Relaxed structures from a DFT study of Sb on Te's site at the perfect screw dislocation in CdTe (F-43m)

They can include metastable forms and reference structures, such as a clean host or a free molecule. Learned potentials proposed many of the starting structures, and made any amorphous part.

The defect in the dipole's cell (Cd288SbTe287, charge +1), relaxed in r2SCAN:
576
Lattice="24.4714 -22.6404 2.3182 23.7863 22.6404 -2.3204 0 0 18.5481" pbc="T T T"
Cd 16.944 11.713 -0.854
Cd 33.035 11.851 -0.884
Cd 30.346 8.073 -0.786
Te 16.929 14.549 -0.818
Te 27.678 7.106 -0.667
Cd 22.298 7.98 -0.673
Te 22.298 10.822 -0.68
Te 30.354 10.908 -0.711
Cd 24.97 11.775 -0.621
Cd 19.579 15.49 -0.551
Te 24.954 14.616 -0.466
Cd 27.626 15.583 -0.506
Te 27.577 18.414 -0.196
Cd 22.23 19.381 -0.064
Te 19.61 18.323 -0.036
Te 2.245 -0.483 0.254
Cd 4.912 0.502 0.296
Cd 14.457 -3.31 0.487
Te 10.288 -0.442 0.511
Cd 45.118 0.457 0.471
Te 36.628 -4.197 0.633
Te 4.888 3.329 0.557
Cd 42.181 -3.077 0.684
Te 42.378 -0.313 0.664
Cd 7.556 4.285 0.746
Cd 39.753 4.211 0.822
Te 7.566 7.121 0.795
Cd 37.106 0.409 0.898
Cd 36.187 -6.977 1.015
Te 39.736 7.049 1.003
Te 37.081 3.252 1.056
Cd 10.252 8.02 1.063
Cd 12.953 11.745 1.14
Te 12.94 3.242 1.279
Te 15.61 7.008 1.321
Cd 34.385 8.045 1.262
Cd 11.918 -6.959 1.424
Cd 12.914 0.407 1.395
Te 34.372 10.884 1.41
Cd 15.627 4.167 1.513
Te 31.698 7.142 1.521
Cd 18.287 7.938 1.526
Te 18.298 10.775 1.467
Te 9.246 -7.949 1.631
Te 34.405 -0.34 1.625
Cd 31.694 4.313 1.567
Te 23.654 7.057 1.65
Cd 20.963 11.742 1.647
Cd 28.997 11.829 1.62
Te 11.93 -4.124 1.735
Cd 34.342 -3.135 1.74
Te 20.996 3.237 1.71
Te 29.033 3.347 1.74
Cd 26.322 8.025 1.653
Te 26.326 10.864 1.69
Te 18.353 -0.574 1.84
Cd 23.656 4.221 1.771
Te 20.95 14.581 1.768
Te 28.984 14.666 1.796
Cd 23.613 15.545 1.87
Cd 6.456 -3.236 1.998
Te 26.404 -0.475 2.041
Cd 21.013 0.406 1.957
Cd 29.046 0.524 1.966
Te 23.575 18.375 2.202
Cd 26.232 19.364 2.15
Te 23.898 -4.268 2.467
Te 31.917 -4.225 2.507
Cd 18.529 -3.356 2.512
Cd 26.554 -3.285 2.49
Te 6.267 -0.447 2.594
Cd 0.942 0.493 2.608
Te 46.524 -0.473 2.71
Te 21.301 -8.057 2.85
Te 29.372 -7.977 2.828
Cd 23.967 -7.093 2.765
Te 15.873 -4.298 2.811
Cd 8.918 0.531 2.832
Te 21.324 -19.353 2.941
Cd 24 -18.396 2.862
Te 26.688 -11.772 2.938
Cd 32.066 -7.085 2.936
Te 24.003 -15.566 2.975
Cd 26.677 -14.608 2.974
Cd 21.307 -10.889 2.983
Cd 29.362 -10.818 3.011
Cd 37.847 -3.24 2.968
Cd 18.63 -14.664 3.109
Cd 15.926 -7.116 3.115
Cd 41.01 0.495 3.065
Te 8.913 3.353 3.074
Te 18.633 -11.83 3.16
Te 34.731 -11.776 3.226
Te 41.058 3.322 3.172
Te 37.461 -8.055 3.337
Te 38.319 -0.446 3.307
Cd 38.396 8.022 3.346
Cd 35.744 4.227 3.416
Te 11.593 7.05 3.406
Cd 13.258 -10.8 3.527
Te 14.283 10.795 3.488
Cd 11.591 4.208 3.564
Te 35.724 7.07 3.553
Cd 14.28 7.956 3.628
Te 13.255 -7.962 3.7
Cd 33.032 11.852 3.749
Cd 40.101 -7.097 3.822
Te 14.299 -0.664 3.839
Te 33.071 3.326 3.842
Cd 30.345 8.073 3.849
Cd 16.958 11.714 3.775
Te 16.967 14.551 3.823
Te 16.957 3.193 3.858
Te 19.635 6.994 3.852
Te 30.351 10.909 3.924
Cd 7.877 -7.026 3.973
Cd 19.627 4.156 4.005
Te 27.677 7.106 3.968
Cd 22.299 7.971 3.964
Te 22.309 10.811 3.965
Cd 24.974 11.783 4.015
Cd 16.947 0.346 4.109
Cd 33.072 0.494 4.054
Te 25.014 3.297 4.098
Cd 27.675 4.272 4.057
Cd 19.621 15.496 4.109
Cd 27.631 15.592 4.134
Te 40.183 -4.283 4.191
Cd 10.46 -3.182 4.182
Te 24.963 14.621 4.179
Te 7.812 -4.188 4.281
Te 22.391 -0.524 4.299
Te 30.421 -0.445 4.289
Cd 25.044 0.468 4.339
Te 27.578 18.421 4.443
Cd 22.244 19.326 4.546
Cd 42.804 -3.283 4.622
Te 19.605 18.314 4.568
Te 19.888 -4.303 4.842
Te 27.979 -4.218 4.798
Cd 22.545 -3.33 4.768
Cd 30.648 -3.218 4.874
Te 2.28 -0.466 4.901
Cd 4.94 0.513 4.938
Te 25.335 -8.011 5.09
Cd 28.003 -7.048 5.126
Cd 14.453 -3.309 5.123
Te 10.287 -0.443 5.147
Cd 45.139 0.469 5.059
Te 25.359 -19.325 5.163
Cd 28.03 -18.359 5.199
Cd 19.951 -7.124 5.165
Te 42.483 -0.518 5.232
Te 4.898 3.338 5.194
Cd 19.967 -18.427 5.285
Te 28.029 -15.527 5.294
Cd 22.653 -14.641 5.3
Te 22.664 -11.806 5.298
Te 30.721 -11.732 5.344
Cd 25.336 -10.847 5.25
Te 33.442 -7.942 5.306
Te 19.978 -15.591 5.418
Cd 30.703 -14.571 5.421
Te 17.282 -8.059 5.423
Te 36.306 -4.215 5.355
Cd 7.566 4.288 5.384
Te 7.568 7.121 5.433
Cd 17.284 -10.891 5.49
Cd 33.404 -10.789 5.516
Cd 39.742 4.276 5.528
Cd 36.153 -7.042 5.615
Cd 37.052 0.536 5.738
Te 39.738 7.102 5.662
Cd 10.254 8.015 5.7
Te 14.6 -11.78 5.815
Te 37.062 3.352 5.759
Cd 12.937 11.748 5.782
Te 12.939 3.238 5.917
Cd 34.38 8.044 5.892
Cd 12.912 0.404 6.029
Te 15.612 6.994 5.971
Te 34.371 10.884 6.042
Cd 11.913 -6.958 6.061
Te 31.702 7.115 6.141
Te 18.302 10.759 6.096
Cd 15.628 4.155 6.154
Cd 31.708 4.279 6.166
Cd 18.291 7.923 6.158
Te 9.24 -7.948 6.267
Te 20.993 3.23 6.335
Te 23.652 7.055 6.289
Cd 26.318 8.027 6.286
Te 26.325 10.865 6.328
Cd 20.965 11.721 6.289
Cd 28.993 11.835 6.253
Te 11.927 -4.124 6.377
Te 34.424 -0.414 6.401
Te 29.039 3.331 6.366
Cd 23.651 4.219 6.404
Te 20.963 14.559 6.424
Te 28.98 14.67 6.44
Te 18.347 -0.576 6.472
Cd 23.617 15.544 6.513
Cd 38.742 -3.45 6.61
Cd 6.455 -3.237 6.639
Cd 21.008 0.4 6.584
Cd 29.066 0.506 6.604
Te 26.414 -0.478 6.668
Cd 26.225 19.363 6.785
Te 23.568 18.372 6.852
Te 23.925 -4.262 7.092
Cd 18.524 -3.358 7.141
Cd 26.591 -3.291 7.09
Te 31.999 -4.192 7.223
Te 6.277 -0.447 7.239
Cd 0.929 0.482 7.239
Cd 34.623 -3.129 7.324
Te 46.528 -0.505 7.313
Cd 23.976 -7.087 7.399
Te 15.87 -4.3 7.444
Cd 24.012 -18.396 7.495
Te 21.309 -8.048 7.485
Te 29.359 -7.974 7.463
Cd 8.926 0.528 7.475
Te 21.337 -19.349 7.579
Te 24.005 -15.565 7.611
Cd 26.677 -14.605 7.61
Te 26.686 -11.769 7.575
Cd 21.316 -10.879 7.62
Cd 29.358 -10.813 7.645
Cd 32.037 -7.039 7.58
Cd 41.048 0.389 7.599
Cd 15.925 -7.119 7.75
Te 8.914 3.351 7.714
Cd 18.641 -14.645 7.753
Te 18.64 -11.813 7.799
Te 38.44 -0.695 7.84
Te 41.089 3.236 7.779
Te 34.721 -11.782 7.862
Te 37.432 -8.055 7.968
Te 11.589 7.041 8.044
Cd 38.394 8.047 8.007
Cd 35.702 4.294 8.097
Te 14.269 10.787 8.126
Cd 13.258 -10.804 8.162
Cd 11.592 4.2 8.204
Te 35.712 7.122 8.211
Te 13.254 -7.965 8.333
Cd 14.273 7.948 8.271
Cd 16.956 11.663 8.411
Cd 33.035 11.848 8.384
Cd 40.099 -7.184 8.462
Te 14.293 -0.668 8.476
Te 16.956 3.181 8.498
Te 33.04 3.369 8.496
Te 19.644 6.968 8.477
Cd 30.344 8.071 8.459
Te 16.968 14.493 8.454
Cd 7.874 -7.027 8.613
Cd 19.631 4.132 8.639
Te 27.677 7.101 8.595
Cd 22.299 7.966 8.606
Te 22.306 10.806 8.615
Te 30.353 10.907 8.55
Cd 16.944 0.336 8.746
Cd 33.041 0.545 8.708
Te 25.01 3.293 8.728
Cd 27.673 4.266 8.675
Cd 24.971 11.779 8.654
Cd 19.607 15.478 8.741
Cd 10.451 -3.186 8.826
Te 24.95 14.618 8.832
Cd 27.621 15.586 8.78
Te 40.109 -4.369 8.869
Te 7.802 -4.19 8.928
Te 22.383 -0.521 8.93
Te 30.405 -0.449 8.943
Cd 25.039 0.463 8.958
Te 27.553 18.416 9.091
Cd 22.184 19.348 9.15
Cd 42.715 -3.33 9.191
Te 19.563 18.302 9.158
Te 27.944 -4.223 9.442
Cd 22.54 -3.329 9.379
Te 19.884 -4.303 9.47
Cd 30.609 -3.243 9.504
Te 2.273 -0.468 9.538
Cd 45.151 0.442 9.647
Cd 4.934 0.51 9.574
Te 25.326 -8.018 9.73
Te 25.359 -19.333 9.799
Cd 28.027 -18.367 9.834
Cd 19.953 -7.123 9.801
Cd 27.993 -7.052 9.764
Te 36.047 -4.164 9.771
Cd 14.452 -3.312 9.758
Te 42.499 -0.553 9.827
Te 10.281 -0.448 9.794
Te 4.893 3.334 9.832
Cd 19.972 -18.438 9.92
Te 28.021 -15.534 9.931
Cd 22.651 -14.649 9.938
Te 22.66 -11.813 9.936
Cd 25.332 -10.853 9.889
Te 33.377 -7.966 9.941
Te 30.701 -11.744 9.98
Cd 7.561 4.283 10.022
Te 19.977 -15.603 10.056
Cd 30.694 -14.582 10.056
Cd 17.287 -10.885 10.13
Te 17.283 -8.054 10.06
Cd 39.755 4.213 10.117
Te 7.558 7.116 10.07
Cd 33.382 -10.812 10.152
Cd 36.049 -7.002 10.188
Cd 37.067 0.445 10.214
Te 37.073 3.276 10.346
Te 39.737 7.05 10.288
Cd 10.245 8.005 10.335
Cd 12.907 11.778 10.394
Te 14.6 -11.76 10.461
Te 12.934 3.228 10.557
Te 15.607 6.98 10.61
Cd 34.37 8.067 10.555
Cd 11.917 -6.961 10.695
Cd 12.909 0.394 10.671
Te 18.317 10.696 10.712
Te 34.369 10.903 10.689
Cd 15.623 4.142 10.794
Cd 31.662 4.338 10.791
Te 31.683 7.163 10.778
Cd 18.301 7.866 10.789
Te 9.245 -7.951 10.9
Te 23.655 7.049 10.928
Cd 26.323 8.017 10.917
Cd 20.953 11.725 10.934
Cd 29 11.824 10.885
Te 11.928 -4.127 11.013
Cd 38.499 -3.285 11.006
Te 34.43 -0.445 11.012
Te 20.991 3.233 10.981
Te 29.016 3.34 11.001
Cd 23.654 4.212 11.039
Te 26.331 10.855 10.96
Te 18.347 -0.577 11.11
Te 20.914 14.565 11.086
Te 28.991 14.662 11.069
Cd 21.008 0.402 11.222
Cd 29.034 0.513 11.23
Cd 23.583 15.489 11.173
Cd 6.436 -3.242 11.286
Te 26.385 -0.472 11.302
Cd 26.182 19.346 11.426
Te 23.491 18.351 11.475
Te 23.875 -4.275 11.721
Cd 26.523 -3.285 11.7
Cd 18.528 -3.359 11.776
Te 31.953 -4.188 11.888
Te 6.256 -0.453 11.885
Te 46.516 -0.498 11.942
Cd 0.927 0.478 11.876
Cd 23.967 -7.099 12.038
Cd 34.609 -3.195 11.954
Cd 24.006 -18.407 12.128
Te 21.3 -8.06 12.123
Te 29.347 -7.98 12.106
Te 15.872 -4.298 12.08
Cd 8.908 0.519 12.116
Te 21.337 -19.372 12.212
Te 24.002 -15.575 12.249
Cd 26.673 -14.612 12.248
Te 26.68 -11.776 12.215
Cd 32.019 -7.029 12.231
Cd 41.079 0.369 12.181
Cd 21.308 -10.892 12.258
Cd 29.352 -10.82 12.287
Cd 18.63 -14.664 12.388
Te 18.633 -11.83 12.437
Cd 15.927 -7.115 12.388
Te 38.436 -0.665 12.406
Te 41.087 3.216 12.401
Te 8.9 3.341 12.354
Te 34.704 -11.793 12.494
Te 37.354 -8.02 12.547
Cd 38.396 8.027 12.625
Cd 35.73 4.244 12.692
Te 11.566 7.022 12.682
Te 14.215 10.76 12.739
Cd 13.257 -10.792 12.807
Cd 11.579 4.182 12.844
Te 35.722 7.084 12.835
Cd 14.245 7.926 12.9
Te 13.256 -7.956 12.974
Cd 40.041 -7.203 13.039
Cd 16.927 11.514 13.017
Cd 33.032 11.858 13.031
Te 16.863 14.326 12.988
Te 14.298 -0.666 13.117
Te 16.96 3.183 13.139
Te 33.027 3.436 13.099
Te 19.637 6.98 13.141
Cd 30.335 8.083 13.113
Cd 7.883 -7.029 13.245
Te 39.917 -4.383 13.207
Cd 33.005 0.629 13.227
Te 27.672 7.106 13.238
Cd 22.3 7.962 13.243
Te 22.306 10.804 13.249
Te 30.351 10.917 13.195
Cd 19.632 4.143 13.288
Cd 27.666 4.273 13.317
Cd 24.977 11.757 13.288
Cd 19.414 15.452 13.338
Cd 16.95 0.338 13.387
Te 25.006 3.294 13.371
Cd 27.644 15.584 13.409
Cd 10.455 -3.184 13.46
Te 24.976 14.6 13.455
Te 7.807 -4.192 13.56
Te 22.374 -0.524 13.571
Te 30.394 -0.433 13.559
Cd 25.026 0.465 13.601
Cd 42.518 -3.413 13.697
Te 27.552 18.414 13.712
Cd 22.569 19.504 13.851
Cd 22.528 -3.331 14.024
Te 19.874 -4.308 14.112
Te 27.837 -4.244 14.062
Cd 30.457 -3.237 14.086
Te 2.238 -0.482 14.191
Cd 45.075 0.417 14.241
Cd 4.907 0.5 14.22
Te 25.353 -19.338 14.437
Te 25.315 -8.03 14.372
Cd 19.948 -7.129 14.438
Cd 27.985 -7.07 14.408
Te 36.132 -4.128 14.412
Cd 14.458 -3.31 14.396
Te 42.443 -0.62 14.45
Te 10.286 -0.446 14.428
Cd 19.968 -18.452 14.546
Cd 28.022 -18.369 14.472
Cd 25.324 -10.864 14.529
Te 4.885 3.328 14.471
Te 28.02 -15.536 14.57
Cd 22.646 -14.659 14.573
Te 22.653 -11.823 14.575
Te 30.704 -11.742 14.622
Te 33.399 -7.964 14.573
Te 19.973 -15.617 14.691
Cd 30.693 -14.58 14.696
Te 17.279 -8.061 14.698
Cd 39.757 4.218 14.736
Cd 7.553 4.286 14.661
Te 7.564 7.121 14.708
Cd 17.283 -10.892 14.765
Cd 33.388 -10.814 14.793
Cd 36.064 -6.978 14.839
Cd 37.138 0.418 14.829
Te 39.737 7.051 14.917
Te 37.084 3.257 14.97
Cd 10.251 8.022 14.976
Cd 12.934 11.825 15.024
Te 14.599 -11.777 15.093
Te 12.939 3.233 15.196
Te 15.611 6.994 15.238
Cd 34.38 8.051 15.174
Cd 11.918 -6.956 15.337
Cd 12.913 0.399 15.311
Te 34.372 10.889 15.322
Cd 15.627 4.155 15.43
Cd 31.669 4.336 15.438
Te 31.688 7.163 15.42
Cd 18.293 7.918 15.448
Te 18.291 10.753 15.39
Te 9.245 -7.943 15.542
Cd 20.945 11.757 15.55
Cd 28.998 11.826 15.532
Te 11.932 -4.123 15.649
Cd 38.743 -3.331 15.648
Te 34.391 -0.201 15.577
Te 20.995 3.233 15.625
Te 29.019 3.35 15.64
Te 23.656 7.051 15.569
Cd 26.323 8.02 15.564
Te 26.329 10.858 15.605
Te 20.896 14.6 15.641
Cd 23.657 4.215 15.685
Te 28.992 14.663 15.711
Cd 34.118 -2.94 15.831
Te 18.351 -0.577 15.752
Cd 29.025 0.526 15.846
Cd 23.581 15.477 15.765
Cd 6.437 -3.241 15.911
Te 26.383 -0.47 15.941
Cd 21.011 0.402 15.869
Cd 26.214 19.34 16.071
Te 43.288 -4.455 16.22
Te 23.54 18.325 16.159
Te 23.864 -4.275 16.368
Cd 18.53 -3.359 16.421
Cd 26.509 -3.28 16.365
Te 31.784 -4.231 16.472
Te 6.264 -0.452 16.514
Cd 0.879 0.485 16.523
Te 46.425 -0.462 16.594
Te 29.359 -7.983 16.748
Cd 23.96 -7.099 16.677
Te 15.873 -4.299 16.72
Cd 8.915 0.529 16.748
Te 21.318 -19.398 16.846
Cd 23.988 -18.42 16.761
Te 21.295 -8.061 16.762
Cd 41.03 0.359 16.789
Te 23.995 -15.587 16.886
Cd 26.667 -14.62 16.886
Te 26.68 -11.783 16.854
Cd 21.305 -10.893 16.895
Cd 29.351 -10.824 16.929
Cd 32.053 -7.084 16.877
Cd 18.631 -14.667 17.021
Cd 15.927 -7.117 17.025
Te 41.075 3.213 17.026
Te 8.91 3.352 16.987
Te 18.631 -11.834 17.073
Te 34.73 -11.774 17.132
Te 38.42 -0.722 17.062
Te 37.417 -7.97 17.197
Cd 35.745 4.243 17.32
Te 11.591 7.052 17.317
Cd 38.399 8.027 17.259
Cd 13.258 -10.8 17.439
Sb 40.672 -4.477 17.42
Te 14.266 10.817 17.367
Cd 11.589 4.209 17.476
Te 35.725 7.081 17.466
Cd 14.272 7.976 17.525
Te 13.256 -7.963 17.61
Cd 40.147 -7.225 17.624
Te 14.301 -0.665 17.755
Te 16.961 3.189 17.774
Te 33.038 3.444 17.751
Te 19.638 6.991 17.777
Cd 7.884 -7.025 17.888
Cd 32.967 0.644 17.93
Cd 19.631 4.152 17.924
Cd 16.951 0.343 18.025
Te 25.016 3.294 18.014
Cd 27.676 4.273 17.966
Cd 10.458 -3.181 18.092
Te 7.809 -4.187 18.188
Te 22.387 -0.522 18.215
Te 30.372 -0.426 18.191
Cd 25.041 0.465 18.253
Te 27.852 -4.238 18.71
Cd 22.537 -3.328 18.681
Te 19.882 -4.304 18.756
Cd 30.468 -3.208 18.776
Te 25.319 -8.026 19.006
Cd 27.988 -7.067 19.045
Te 25.34 -19.335 19.076
Cd 28.017 -18.37 19.11
Cd 19.948 -7.126 19.078
Cd 19.956 -18.456 19.177
Te 28.025 -15.535 19.206
Cd 22.643 -14.659 19.209
Te 22.654 -11.822 19.21
Cd 25.324 -10.861 19.164
Te 33.488 -7.933 19.212
Te 19.971 -15.62 19.326
Cd 30.698 -14.57 19.332
Te 30.728 -11.729 19.257
Te 17.279 -8.06 19.336
Cd 17.284 -10.891 19.401
Cd 33.415 -10.787 19.427
Te 14.6 -11.777 19.729
